Relaxed structures: PbHfO3/PbZr0.75Hf0.25O3 on SrZr0.75Ti0.25O3(001)

Each layer is strained to the substrate's lattice, and an alloy is one ordered cell. In a superlattice, the layers' middles were held while the interfaces relaxed.

Bulk PbHfO3, strained in its (001) plane, started from a⁻a⁻c⁻ tilts (PbHfO3), relaxed in r2SCAN:
{"group": "C2/c", "cell": {"a": 10.1, "b": 5.74, "c": 5.74, "beta": 124.31}, "sites": [["Hf", "4d", 0.25, 0.25, 0.5], ["O", "4e", 0, 0.2924, 0.25], ["O", "8f", 0.2335, 0.0477, 0.186], ["Pb", "4e", 0, 0.2605, 0.75]]}

Bulk PbZr0.75Hf0.25O3, strained in its (001) plane, started from a⁻a⁻c⁺ tilts (PbZr0.75Hf0.25O3), relaxed in r2SCAN:
{"group": "P-1", "cell": {"a": 5.74, "b": 5.74, "c": 8.383, "alpha": 90.01, "beta": 90.01, "gamma": 90.0}, "sites": [["Hf", "1h", 0.5, 0.5, 0.5], ["O", "2i", 0.0086, 0.0614, 0.25], ["O", "2i", 0.2026, 0.7022, 0.0293], ["O", "2i", 0.2077, 0.7055, 0.4706], ["O", "2i", 0.294, 0.2075, 0.5297], ["O", "2i", 0.2976, 0.2022, 0.9706], ["O", "2i", 0.4916, 0.5603, 0.7488], ["Pb", "2i", 0.0168, 0.5013, 0.7492], ["Pb", "2i", 0.4837, 0.0012, 0.2507], ["Zr", "1a", 0, 0, 0], ["Zr", "1b", 0, 0, 0.5], ["Zr", "1e", 0.5, 0.5, 0]]}

Bulk PbZr0.75Hf0.25O3, strained in its (001) plane, started from a⁻a⁻c⁻ tilts (PbZr0.75Hf0.25O3), relaxed in r2SCAN:
{"group": "P-1", "cell": {"a": 5.74, "b": 5.74, "c": 8.411, "alpha": 90.27, "beta": 90.32, "gamma": 90.0}, "sites": [["Hf", "1h", 0.5, 0.5, 0.5], ["O", "2i", 0.0372, 0.9623, 0.25], ["O", "2i", 0.1954, 0.3047, 0.0002], ["O", "2i", 0.2046, 0.7028, 0.5274], ["O", "2i", 0.3005, 0.8003, 0.9729], ["O", "2i", 0.3015, 0.2003, 0.4995], ["O", "2i", 0.4634, 0.5365, 0.2512], ["Pb", "2i", 0.011, 0.5107, 0.2457], ["Pb", "2i", 0.4894, 0.9897, 0.2558], ["Zr", "1a", 0, 0, 0], ["Zr", "1b", 0, 0, 0.5], ["Zr", "1e", 0.5, 0.5, 0]]}

A superlattice of the two layers (14 Hf, 72 O, 24 Pb and 10 Zr atoms), relaxed in r2SCAN:
120
Lattice="5.74 0 0 0 5.74 0 -0.005 -0.0069 50.1014" pbc="T T T"
O 4.055 1.179 0.232
O 4.567 4.057 0.229
O 0.333 0.036 2.073
Pb 0 2.798 2.077
O 2.532 2.907 2.082
Pb 2.872 5.669 2.079
O 4.074 1.206 3.915
O 4.536 4.076 3.914
Hf 0 0.001 4.156
Hf 2.87 2.871 4.159
O 1.207 1.662 4.399
O 1.664 4.534 4.4
Pb 2.868 0.08 6.234
O 3.206 2.832 6.235
Pb 0.002 2.951 6.234
O 5.405 5.701 6.233
O 1.202 1.666 8.07
O 1.668 4.536 8.07
Hf 0 0 8.311
Hf 2.87 2.87 8.311
O 4.072 1.204 8.552
O 4.538 4.074 8.552
O 0.336 0.041 10.389
Pb 0 2.787 10.389
O 2.534 2.911 10.389
Pb 2.87 5.657 10.389
O 4.072 1.204 12.226
O 4.538 4.074 12.226
Hf 0 0 12.467
Hf 2.87 2.87 12.467
O 1.202 1.666 12.708
O 1.668 4.536 12.708
Pb 2.87 0.083 14.545
O 3.206 2.829 14.545
Pb 0 2.953 14.545
O 5.404 5.699 14.545
O 1.202 1.667 16.38
O 1.667 4.537 16.38
Hf 0 0.001 16.621
Hf 2.869 2.871 16.622
O 4.072 1.205 16.863
O 4.536 4.075 16.863
O 0.335 0.04 18.698
Pb 5.735 2.792 18.7
O 2.532 2.91 18.698
Pb 2.873 5.661 18.699
O 4.074 1.21 20.532
O 4.529 4.082 20.53
Hf -0.001 0.003 20.773
Hf 2.867 2.872 20.775
O 1.201 1.666 21.017
O 1.661 4.535 21.018
Pb 2.875 0.089 22.853
O 3.208 2.827 22.857
Pb 5.734 2.96 22.853
O 5.394 5.695 22.853
O 1.153 1.712 24.711
O 1.707 4.578 24.71
Zr 5.736 -0.001 24.95
Zr 2.867 2.869 24.956
O 4.023 1.158 25.194
O 4.578 4.029 25.198
O 0.347 0.048 27.047
Pb 0.005 2.775 27.055
O 2.522 2.915 27.061
Pb 2.858 5.643 27.057
O 4.047 1.19 28.9
O 4.546 4.051 28.897
Zr -0.003 -0.002 29.144
Hf 2.868 2.868 29.146
O 1.189 1.686 29.393
O 1.688 4.547 29.389
Pb 2.875 0.093 31.232
O 3.213 2.821 31.23
Pb 5.731 2.961 31.235
O 5.386 5.69 31.24
O 1.159 1.706 33.088
O 1.708 4.574 33.089
Zr -0.002 -0.003 33.335
Zr 2.868 2.867 33.335
O 4.029 1.16 33.581
O 4.577 4.029 33.582
O 0.35 0.046 35.43
Pb 0.005 2.773 35.437
O 2.521 2.915 35.441
Pb 2.86 5.641 35.438
O 4.047 1.188 37.28
O 4.546 4.049 37.277
Zr -0.003 -0.004 37.527
Hf 2.867 2.866 37.527
O 1.189 1.684 37.776
O 1.688 4.544 37.773
Pb 2.875 0.092 39.615
O 3.213 2.818 39.612
Pb 5.73 2.959 39.616
O 5.384 5.687 39.623
O 1.157 1.704 41.473
O 1.707 4.573 41.474
Zr -0.004 -0.004 41.719
Zr 2.867 2.866 41.717
O 4.026 1.157 41.962
O 4.577 4.026 41.963
O 0.344 0.045 43.816
Pb 0.005 2.772 43.82
O 2.523 2.913 43.822
Pb 2.857 5.64 43.821
O 4.041 1.183 45.669
O 4.548 4.045 45.666
Zr -0.004 -0.003 45.915
Hf 2.866 2.866 45.907
O 1.185 1.685 46.156
O 1.688 4.546 46.153
Pb 2.873 0.098 47.998
O 3.211 2.813 47.988
Pb 5.728 2.966 48.001
O 5.39 5.685 48.013
O 1.169 1.679 49.849
O 1.679 4.559 49.847
Hf -0.003 -0.001 50.095
Zr 2.864 2.869 50.088
